Relaxed structures: P21/m ZrS3(001) on Cmc21 Al4CO4(110)

5 cells of ZrS3(001) on 2 of Al4CO4(110), with [100] along [1-10]; the film is strained by −0.2% and −0.3% in the plane and +0.4% along its normal. The learned potential PET-MAD placed the film on the substrate, for up to three pairs of terminations. DFT then relaxed up to 6 Å on each side of the interface, with the rest of the substrate held and the rest of the film rigid, and the same atoms of each slab alone.

The interface (64 Al, 16 C, 64 O, 90 S and 30 Zr atoms), relaxed in r2SCAN+rVV10:
264
Lattice="5.126 0 0 0 18.1464 0 0 0 60.48" pbc="T T F"
O 0.474 2.805 7.566
O 0.474 11.878 7.566
Al 4.39 1.925 8.39
Al 4.39 10.998 8.39
Al 1.533 3.632 8.59
Al 1.533 12.705 8.59
O 4.766 0.342 8.854
O 4.766 9.415 8.854
C 3.118 2.967 9.378
O 0.58 4.894 9.422
C 3.118 12.04 9.378
O 0.58 13.967 9.422
O 3.067 6.008 9.521
O 3.067 15.081 9.521
Al 3.996 4.625 9.995
Al 1.474 6.336 9.968
Al 3.996 13.698 9.995
Al 1.474 15.409 9.968
Al 4.904 9.049 10.53
Al 4.904 18.122 10.53
Al 2.468 1.869 10.819
Al 2.468 10.943 10.819
O 3.256 0.305 11.204
O 0.736 1.397 11.226
C 0.732 7.489 11.234
O 3.256 9.379 11.204
O 0.736 10.47 11.226
C 0.732 16.562 11.234
O 4.222 4.814 11.788
O 4.222 13.887 11.788
Al 2.175 8.342 12.204
Al 2.175 17.416 12.204
O 2.462 2.725 12.394
Al 4.776 6.43 12.377
O 2.462 11.798 12.394
Al 4.776 15.503 12.377
Al 0.98 1.893 12.977
O 3.298 7.243 12.97
Al 0.98 10.967 12.977
O 3.298 16.316 12.97
Al 3.605 3.798 13.161
Al 3.605 12.871 13.161
O 1.604 0.299 13.587
O 1.604 9.372 13.587
C 5.036 2.943 14.138
O 5.043 5.942 14.143
C 5.036 12.017 14.138
O 5.043 15.015 14.143
O 2.533 4.835 14.213
O 2.533 13.909 14.213
Al 3.314 6.432 14.559
Al 3.314 15.505 14.559
Al 0.853 4.527 14.774
Al 0.853 13.601 14.774
Al 1.713 9.064 15.354
Al 1.713 18.137 15.354
Al 4.379 1.895 15.57
Al 4.379 10.968 15.57
O 0.034 0.299 15.916
O 0.034 9.372 15.916
O 2.65 1.405 15.986
C 2.657 7.48 15.991
O 2.65 10.479 15.986
C 2.657 16.553 15.991
O 0.963 4.835 16.542
O 0.963 13.909 16.542
Al 4.091 8.337 16.958
Al 4.091 17.41 16.958
Al 1.576 6.432 17.137
Al 1.576 15.505 17.137
O 4.395 2.708 17.163
O 4.395 11.781 17.163
Al 2.912 1.895 17.744
O 0.093 7.245 17.718
Al 2.912 10.968 17.744
O 0.093 16.318 17.718
Al 0.397 3.8 17.923
Al 0.397 12.874 17.923
O 3.525 0.299 18.339
O 3.525 9.372 18.339
C 1.831 2.943 18.891
O 1.838 5.942 18.895
C 1.831 12.017 18.891
O 1.838 15.015 18.895
O 4.454 4.835 18.965
O 4.454 13.909 18.965
Al 0.11 6.432 19.311
Al 0.11 15.505 19.311
Al 2.775 4.527 19.527
Al 2.775 13.601 19.527
Al 3.635 9.064 20.107
Al 3.635 18.137 20.107
Al 1.174 1.895 20.322
Al 1.174 10.968 20.322
O 1.955 0.299 20.668
O 4.572 1.405 20.738
C 4.578 7.48 20.743
O 1.955 9.372 20.668
O 4.572 10.479 20.738
C 4.578 16.553 20.743
O 2.892 4.859 21.278
O 2.898 13.884 21.302
Al 0.878 8.342 21.724
Al 0.887 17.406 21.71
O 1.188 2.715 21.9
Al 3.506 6.446 21.9
O 1.203 11.756 21.933
Al 3.508 15.487 21.901
Al 4.838 1.899 22.478
O 2.035 7.282 22.493
Al 4.847 10.956 22.526
O 2.018 16.313 22.466
Al 2.31 3.827 22.63
Al 2.319 12.866 22.701
O 0.309 0.308 23.077
O 0.271 9.337 23.13
C 3.739 2.964 23.585
O 1.235 4.861 23.616
O 3.76 5.934 23.652
C 3.752 11.996 23.7
O 1.22 13.899 23.694
O 3.731 14.982 23.658
Al 1.996 15.474 24.046
Al 2.029 6.409 24.052
Al 4.722 4.489 24.27
Al 4.698 13.584 24.391
Al 0.499 0.126 24.863
Al 3.012 1.861 24.885
Al 0.497 9.114 24.936
Al 3.027 10.806 24.962
O 3.927 0.441 25.406
O 1.452 1.48 25.412
O 1.432 10.495 25.43
C 1.344 16.608 25.45
C 1.377 7.444 25.53
O 3.923 9.376 25.573
O 4.928 4.683 25.964
O 4.847 13.985 26.067
Al 2.906 17.357 26.178
Al 2.95 8.084 26.38
Al 0.162 6.263 26.457
Al 0.116 15.578 26.522
O 4.001 7.057 27.222
O 3.967 16.527 27.178
S 2.573 1.11 29.046
S 0.645 4.897 29.047
S 2.453 8.516 29.012
S 0.768 15.654 29.029
S 2.597 12.076 29.145
S 0.508 1.17 29.196
S 2.708 4.795 29.218
S 0.528 12.07 29.191
S 0.415 8.495 29.355
S 2.789 15.613 29.454
Zr 1.595 2.99 30.691
Zr 1.609 6.636 30.729
Zr 1.605 17.498 30.744
Zr 1.573 10.288 30.76
Zr 1.588 13.843 30.787
S 4.16 2.991 31.625
S 4.161 6.622 31.64
S 4.168 17.514 31.646
S 4.14 10.261 31.656
S 4.16 13.867 31.666
S 1.611 1.193 32.589
S 1.584 4.799 32.583
S 1.607 8.433 32.614
S 1.575 15.702 32.634
S 1.595 12.057 32.656
Zr 4.158 1.177 33.519
Zr 4.158 4.806 33.519
Zr 4.158 8.435 33.519
Zr 4.158 12.065 33.519
Zr 4.158 15.694 33.519
S 0.066 2.985 35.089
S 3.127 3.003 35.094
S 0.066 6.614 35.089
S 3.127 6.633 35.094
S 0.066 10.243 35.089
S 3.127 10.262 35.094
S 0.066 13.873 35.089
S 3.127 13.891 35.094
S 0.066 17.502 35.089
S 3.127 17.521 35.094
S 1.455 1.169 38.139
S 1.455 4.798 38.139
S 1.455 8.427 38.139
S 1.455 12.056 38.139
S 1.455 15.686 38.139
S 4.517 1.182 38.157
S 4.517 4.811 38.157
S 4.517 8.44 38.157
S 4.517 12.07 38.157
S 4.517 15.699 38.157
Zr 0.429 2.99 39.722
Zr 0.429 6.619 39.722
Zr 0.429 10.248 39.722
Zr 0.429 13.877 39.722
Zr 0.429 17.507 39.722
S 2.993 2.992 40.624
S 2.993 6.621 40.624
S 2.993 10.25 40.624
S 2.993 13.879 40.624
S 2.993 17.509 40.624
S 0.431 1.176 41.594
S 0.431 4.805 41.594
S 0.431 8.434 41.594
S 0.431 12.063 41.594
S 0.431 15.693 41.594
Zr 2.996 1.177 42.498
Zr 2.996 4.806 42.498
Zr 2.996 8.435 42.498
Zr 2.996 12.065 42.498
Zr 2.996 15.694 42.498
S 1.965 3.003 44.073
S 4.03 2.985 44.067
S 1.965 6.633 44.073
S 4.03 6.614 44.067
S 4.03 10.243 44.067
S 1.965 10.262 44.073
S 1.965 13.891 44.073
S 4.03 13.873 44.067
S 1.965 17.521 44.073
S 4.03 17.502 44.067
S 0.293 1.169 47.118
S 3.355 1.182 47.136
S 0.293 4.798 47.118
S 3.355 4.811 47.136
S 0.293 8.427 47.118
S 3.355 8.44 47.136
S 0.293 12.056 47.118
S 3.355 12.07 47.136
S 0.293 15.686 47.118
S 3.355 15.699 47.136
Zr 4.394 2.99 48.7
Zr 4.394 6.619 48.7
Zr 4.394 10.248 48.7
Zr 4.394 13.877 48.7
Zr 4.394 17.507 48.7
S 1.832 2.987 49.612
S 1.832 6.617 49.612
S 1.832 10.246 49.612
S 1.832 13.875 49.612
S 1.832 17.505 49.612
S 4.394 1.174 50.563
S 4.394 4.804 50.563
S 4.394 8.433 50.563
S 4.394 12.062 50.563
S 4.394 15.691 50.563
Zr 1.833 1.174 51.481
Zr 1.833 4.803 51.481
Zr 1.833 8.433 51.481
Zr 1.833 12.062 51.481
Zr 1.833 15.691 51.481
S 0.794 2.993 53.051
S 2.86 2.982 53.061
S 0.794 6.622 53.051
S 2.86 6.611 53.061
S 2.86 10.241 53.061
S 0.794 10.251 53.051
S 0.794 13.881 53.051
S 2.86 13.87 53.061
S 0.794 17.51 53.051
S 2.86 17.499 53.061

The strained slab of P21/m ZrS3(001) alone (90 S and 30 Zr atoms), relaxed in r2SCAN+rVV10:
120
Lattice="5.126 0 0 0 18.1464 0 0 0 38.4" pbc="T T F"
S 0.579 1.138 7.264
S 2.65 1.134 7.259
S 0.579 4.767 7.264
S 2.65 4.763 7.259
S 0.579 8.396 7.264
S 2.65 8.393 7.259
S 0.579 12.026 7.264
S 2.65 12.022 7.259
S 0.579 15.655 7.264
S 2.65 15.651 7.259
Zr 1.617 2.951 8.833
Zr 1.617 6.58 8.833
Zr 1.617 10.209 8.833
Zr 1.617 13.838 8.833
Zr 1.617 17.468 8.833
S 4.18 2.951 9.737
S 4.18 6.58 9.737
S 4.18 10.209 9.737
S 4.18 13.838 9.737
S 4.18 17.468 9.737
S 1.617 1.136 10.706
S 1.617 4.765 10.706
S 1.617 8.394 10.706
S 1.617 12.024 10.706
S 1.617 15.653 10.706
Zr 4.18 1.135 11.609
Zr 4.18 4.765 11.609
Zr 4.18 8.394 11.609
Zr 4.18 12.023 11.609
Zr 4.18 15.652 11.609
S 0.088 2.943 13.178
S 3.149 2.962 13.184
S 0.088 6.573 13.178
S 3.149 6.591 13.184
S 0.088 10.202 13.178
S 3.149 10.22 13.184
S 0.088 13.831 13.178
S 3.149 13.85 13.184
S 0.088 17.46 13.178
S 3.149 17.479 13.184
S 1.477 1.127 16.229
S 4.539 1.14 16.247
S 1.477 4.756 16.229
S 4.539 4.77 16.247
S 1.477 8.386 16.229
S 4.539 8.399 16.247
S 1.477 12.015 16.229
S 4.539 12.028 16.247
S 1.477 15.644 16.229
S 4.539 15.657 16.247
Zr 0.452 2.948 17.811
Zr 0.452 6.577 17.811
Zr 0.452 10.207 17.811
Zr 0.452 13.836 17.811
Zr 0.452 17.465 17.811
S 3.015 2.95 18.713
S 3.015 6.579 18.713
S 3.015 10.209 18.713
S 3.015 13.838 18.713
S 3.015 17.467 18.713
S 0.454 1.134 19.683
S 0.454 4.763 19.683
S 0.454 8.393 19.683
S 0.454 12.022 19.683
S 0.454 15.651 19.683
Zr 3.018 1.135 20.587
Zr 3.018 4.765 20.587
Zr 3.018 8.394 20.587
Zr 3.018 12.023 20.587
Zr 3.018 15.652 20.587
S 4.053 2.943 22.157
S 1.988 2.962 22.162
S 1.988 6.591 22.162
S 4.053 6.573 22.157
S 1.988 10.22 22.162
S 4.053 10.202 22.157
S 1.988 13.85 22.162
S 4.053 13.831 22.157
S 1.988 17.479 22.162
S 4.053 17.46 22.157
S 0.316 1.127 25.207
S 3.377 1.14 25.225
S 0.316 4.756 25.207
S 3.377 4.77 25.225
S 0.316 8.386 25.207
S 3.377 8.399 25.225
S 0.316 12.015 25.207
S 3.377 12.028 25.225
S 0.316 15.644 25.207
S 3.377 15.657 25.225
Zr 4.416 2.948 26.79
Zr 4.416 6.577 26.79
Zr 4.416 10.207 26.79
Zr 4.416 13.836 26.79
Zr 4.416 17.465 26.79
S 1.855 2.946 27.702
S 1.855 6.575 27.702
S 1.855 10.204 27.702
S 1.855 13.834 27.702
S 1.855 17.463 27.702
S 4.417 1.133 28.652
S 4.417 4.762 28.652
S 4.417 8.391 28.652
S 4.417 12.021 28.652
S 4.417 15.65 28.652
Zr 1.855 1.133 29.57
Zr 1.855 4.762 29.57
Zr 1.855 8.391 29.57
Zr 1.855 12.021 29.57
Zr 1.855 15.65 29.57
S 0.817 2.951 31.141
S 0.817 6.581 31.141
S 0.817 10.21 31.141
S 0.817 13.839 31.141
S 0.817 17.468 31.141
S 2.882 2.941 31.15
S 2.882 6.57 31.15
S 2.882 10.199 31.15
S 2.882 13.829 31.15
S 2.882 17.458 31.15
